Relaxed surfaces of Ca5Sb3 (P63/mcm)

Miller indices refer to the conventional cell with roughly a = 8.9 Å, c = 6.9 Å. A slab's termination, or an adsorbate's site, needn't be the most stable one. Unless it was free, the lattice is the bulk crystal's, which may come from another functional.

A (0001) slab (20 Ca and 12 Sb atoms), relaxed in PBEsol:
32
Lattice="8.9695 0 0 -4.4848 7.7678 0 0 0 28.6956" pbc="T T F"
Ca 4.485 2.589 7.64
Sb 5.482 0.1 9.13
Sb 1.83 2.97 9.13
Sb 6.142 4.698 9.13
Ca -1.112 2.012 9.527
Ca 3.299 5.799 9.527
Ca -2.187 7.725 9.527
Ca 0 5.179 10.676
Ca 4.485 2.589 10.982
Ca 6.706 0.014 12.643
Ca 1.144 1.953 12.643
Sb -1.726 3.049 12.643
Sb 2.708 4.748 12.643
Ca 5.604 5.801 12.643
Sb -0.981 7.739 12.643
Ca 0 5.179 14.288
Ca 4.485 2.589 14.407
Sb 5.466 0.029 16.053
Ca -1.12 1.967 16.052
Sb 1.777 3.019 16.053
Sb 6.211 4.719 16.053
Ca 3.341 5.815 16.052
Ca -2.221 7.754 16.052
Ca 0 5.179 17.714
Ca 4.485 2.589 18.02
Ca 6.671 0.043 19.168
Ca 1.186 1.969 19.168
Ca 5.597 5.756 19.168
Sb -1.657 3.07 19.565
Sb 2.655 4.798 19.565
Sb -0.998 7.668 19.565
Ca 0 5.179 21.055

A (0001) slab (20 Ca and 12 Sb atoms, net moment 1.8 μB), relaxed in PBEsol with the first 16 atoms held:
32
Lattice="8.9695 0 0 -4.4848 7.7678 0 0 0 26.9862" pbc="T T F"
Ca 2.264 0 10.929
Sb 5.477 0 10.929
Ca -1.132 1.96 10.929
Sb 1.746 3.025 10.929
Sb -2.738 4.743 10.929
Ca 3.353 5.807 10.929
Ca 4.485 2.589 12.638
Ca 0 5.179 12.638
Sb 3.493 0 14.348
Ca 6.706 0 14.348
Ca 1.132 1.96 14.348
Sb -1.746 3.025 14.348
Sb 2.738 4.743 14.348
Ca -3.353 5.807 14.348
Ca 4.485 2.589 16.057
Ca 0 5.179 16.057
Ca 6.314 0 7.484
Ca 1.328 2.299 7.484
Ca -3.157 5.468 7.484
Sb 3.219 0 7.74
Sb -1.61 2.788 7.74
Sb 2.875 4.98 7.74
Ca 4.485 2.589 9.108
Ca 0 5.179 9.108
Ca 2.221 0 17.446
Ca -1.11 1.923 17.446
Ca 3.374 5.845 17.446
Sb 5.394 0 18.038
Sb 1.788 3.097 18.038
Sb -2.697 4.671 18.038
Ca 4.485 2.589 19.572
Ca 0 5.179 19.572

A (10-12) slab (40 Ca and 24 Sb atoms), relaxed in PBEsol:
64
Lattice="8.9695 0 0 0 16.9739 0 0 0 26.8449" pbc="T T F"
Sb 1.559 6.132 7.597
Sb 2.925 14.619 7.597
Ca 4.231 0.329 8.081
Ca 0.254 8.816 8.081
Ca 7.818 5.155 8.266
Ca 5.636 13.642 8.266
Sb 5.395 3.313 8.66
Sb 8.06 11.8 8.66
Ca 2.265 3.576 9.001
Ca 4.256 6.457 9.006
Ca 2.219 12.063 9.001
Ca 0.228 14.944 9.006
Ca 7.801 1.782 9.817
Ca 5.653 10.269 9.817
Sb 1.708 0.723 9.982
Sb 2.777 9.21 9.982
Sb 7.09 7.541 10.213
Sb 6.364 16.027 10.213
Ca 1.076 6.583 10.934
Ca 3.409 15.07 10.934
Ca 4.475 1.731 11.321
Ca 0.01 10.217 11.321
Ca 6.644 4.815 11.82
Ca 6.81 13.302 11.82
Sb 3.455 4.83 11.882
Sb 1.03 13.317 11.882
Ca 4.498 7.84 12.33
Ca 8.956 16.327 12.33
Ca 1.082 2.999 12.505
Ca 3.403 11.486 12.505
Sb 7.191 2.013 13.074
Sb 6.263 10.499 13.074
Sb 2.707 0.519 13.77
Sb 1.778 9.006 13.77
Ca 7.888 8.019 14.34
Ca 5.566 16.506 14.34
Ca 4.471 3.178 14.515
Ca 0.014 11.665 14.515
Ca 2.325 6.204 15.024
Sb 5.515 6.188 14.963
Ca 2.16 14.691 15.024
Sb 7.94 14.675 14.963
Ca 8.96 0.801 15.524
Ca 4.494 9.288 15.524
Ca 7.894 4.436 15.911
Ca 5.56 12.922 15.911
Sb 1.88 3.478 16.632
Sb 2.605 11.965 16.632
Sb 6.193 1.808 16.863
Sb 7.261 10.295 16.863
Ca 3.316 0.75 17.028
Ca 1.169 9.237 17.028
Ca 4.713 4.561 17.839
Ca 6.704 7.442 17.844
Ca 8.741 13.048 17.839
Ca 6.75 15.929 17.844
Sb 3.575 7.705 18.185
Sb 0.91 16.192 18.185
Ca 1.151 5.863 18.578
Ca 3.334 14.35 18.578
Ca 8.715 2.202 18.764
Ca 4.739 10.689 18.764
Sb 7.41 4.886 19.248
Sb 6.044 13.373 19.248

A (11-22) slab (40 Ca and 24 Sb atoms, net moment 1.7 μB), relaxed in PBEsol:
64
Lattice="11.2786 0 0 0 15.5356 0 0 0 24.6932" pbc="T T F"
Sb 8.148 0 7.828
Ca 2.445 1.905 7.991
Sb 7.173 4.766 7.966
Sb 7.173 10.77 7.966
Ca 2.445 13.63 7.991
Ca 9.611 2.692 8.064
Ca 9.611 12.844 8.064
Ca 4.121 5.126 8.219
Ca 4.121 10.41 8.219
Sb 0.96 4.658 8.431
Ca 7.127 7.768 8.421
Sb 0.96 10.877 8.431
Ca 1.254 7.768 8.518
Sb 0.373 0 9.02
Ca 6.314 1.967 9.145
Ca 6.314 13.569 9.145
Sb 4.245 7.768 9.863
Ca 9.936 5.719 10.33
Ca 9.936 9.817 10.33
Sb 3.835 3.01 10.73
Sb 3.835 12.526 10.73
Ca 9.094 0 10.98
Ca 0.538 2.563 10.972
Ca 6.227 5.183 10.955
Ca 6.227 10.353 10.955
Ca 0.538 12.972 10.972
Ca 3.399 0 11.063
Sb 8.644 3.022 11.337
Sb 8.644 12.514 11.337
Ca 2.443 5.78 11.532
Ca 2.443 9.755 11.532
Sb 8.039 7.768 11.696
Sb 0.831 0 12.998
Ca 6.427 1.988 13.161
Ca 6.427 13.548 13.161
Sb 0.226 4.746 13.356
Sb 0.226 10.79 13.356
Ca 5.471 7.768 13.631
Ca 2.643 2.585 13.738
Ca 8.332 5.205 13.722
Ca 11.054 7.768 13.714
Ca 8.332 10.331 13.722
Ca 2.643 12.95 13.738
Sb 5.035 4.758 13.963
Sb 5.035 10.778 13.963
Ca 10.213 2.049 14.364
Ca 10.213 13.487 14.364
Sb 4.625 0 14.83
Ca 2.556 5.801 15.548
Ca 2.556 9.735 15.548
Sb 8.497 7.768 15.673
Ca 7.616 0 16.175
Ca 1.743 0 16.272
Sb 7.91 3.109 16.262
Sb 7.91 12.426 16.262
Ca 4.749 2.642 16.474
Ca 4.749 12.893 16.474
Ca 10.537 5.076 16.629
Ca 10.537 10.459 16.629
Sb 1.697 3.002 16.727
Ca 6.425 5.862 16.702
Ca 6.425 9.673 16.702
Sb 1.697 12.533 16.727
Sb 0.722 7.768 16.865

A (10-10) slab (20 Ca and 12 Sb atoms, net moment 3.1 μB), relaxed in PBEsol with the first 12 atoms held:
32
Lattice="6.8378 0 0 0 8.9695 0 0 0 28.5951" pbc="T T F"
Ca 5.128 3.353 11.357
Ca 1.709 5.617 11.357
Sb 5.128 0.992 13.317
Ca 1.709 2.221 13.317
Ca 5.128 6.749 13.317
Sb 1.709 7.978 13.317
Ca 5.128 3.353 15.278
Ca 1.709 5.617 15.278
Ca 0 0 15.907
Ca 3.419 0 15.907
Sb 1.709 2.738 16.342
Sb 5.128 6.231 16.342
Ca 1.709 1.233 7.606
Ca 5.128 7.736 7.606
Ca 0 4.485 8.207
Ca 3.419 4.485 8.207
Sb 5.128 1.723 8.387
Sb 1.709 7.247 8.387
Sb 1.709 2.745 10.324
Sb 5.128 6.225 10.324
Ca 0 0 10.697
Ca 3.419 0 10.697
Sb 5.128 1.741 18.185
Sb 1.709 7.229 18.185
Ca 0 4.485 18.556
Ca 3.419 4.485 18.556
Ca 1.709 1.166 19.015
Ca 5.128 7.803 19.015
Sb 1.709 3.219 21.109
Sb 5.128 5.751 21.109
Ca 5.128 2.77 21.244
Ca 1.709 6.2 21.244
